Relaxed structures from a DFT study of HBr adsorbed on Si(100)-(2×1), with one Cl on each dimer atom

They can include metastable forms and reference structures, such as a clean host or a free molecule. Learned potentials proposed many of the starting structures, and made any amorphous part.

A slab (BrCl8H17Si56), relaxed in r2SCAN+rVV10 with the first 32 atoms held:
82
Lattice="10.8715 0 0 0 10.8715 0 0 0 28" pbc="T T F"
H 0.805 0.805 5.004
H 6.24 0.804 5
H 1.913 1.913 5.004
H 7.35 1.914 5
H 3.523 3.523 5.004
H 8.958 3.522 5
H 4.63 4.63 5.004
H 10.068 4.632 5
H 0.804 6.24 5
H 6.241 6.241 5.004
H 7.348 7.348 5.004
H 1.914 7.35 5
H 3.522 8.958 5
H 8.959 8.959 5.004
H 4.632 10.068 5
H 10.066 10.066 5.004
Si 0 0 5.927
Si 5.436 0 5.927
Si 2.718 2.718 5.927
Si 8.154 2.718 5.927
Si 0 5.436 5.927
Si 5.436 5.436 5.927
Si 2.718 8.154 5.927
Si 8.154 8.154 5.927
Si 4.077 1.359 7.286
Si 9.513 1.359 7.286
Si 1.359 4.077 7.286
Si 6.795 4.077 7.286
Si 4.077 6.795 7.286
Si 9.513 6.795 7.286
Si 1.359 9.513 7.286
Si 6.795 9.513 7.286
Si 8.132 0.022 8.643
Si 5.458 2.696 8.643
Si 10.85 2.74 8.643
Si 8.176 5.414 8.643
Si 2.696 5.457 8.643
Si 0.022 8.132 8.643
Si 5.414 8.176 8.643
Si 2.74 10.85 8.643
Si 1.359 1.359 9.922
Si 4.077 4.077 9.922
Si 6.795 6.795 9.922
Si 9.513 9.513 9.922
Si 6.795 1.359 10.077
Si 9.513 4.077 10.077
Si 1.36 6.795 10.077
Si 4.077 9.513 10.077
Si 0 0 11.244
Si 2.719 2.717 11.244
Si 5.436 5.436 11.244
Si 8.153 8.155 11.243
Si 5.436 0 11.475
Si 8.154 2.718 11.474
Si 0 5.436 11.473
Si 2.718 8.154 11.474
Si 9.578 1.293 12.725
Si 4.012 1.425 12.726
Si 1.424 4.012 12.723
Si 6.729 4.142 12.725
Si 4.143 6.73 12.725
Si 9.447 6.861 12.723
Si 6.861 9.447 12.726
Si 1.294 9.578 12.725
Si 2.215 0.503 13.939
Si 0.504 2.214 13.935
Si 4.934 3.221 13.939
Si 3.222 4.932 13.935
Si 7.651 5.94 13.936
Si 5.94 7.65 13.94
Si 10.368 8.657 13.936
Si 8.658 10.368 13.94
Cl 2.708 0.007 15.874
Cl 0.009 2.71 15.874
Cl 5.429 2.73 15.874
Cl 2.727 5.428 15.874
Cl 8.152 5.445 15.872
Cl 5.443 8.145 15.874
Cl 10.863 8.155 15.872
Cl 8.165 10.865 15.874
H 0.082 5.347 17.228
Br 10.85 5.447 18.641
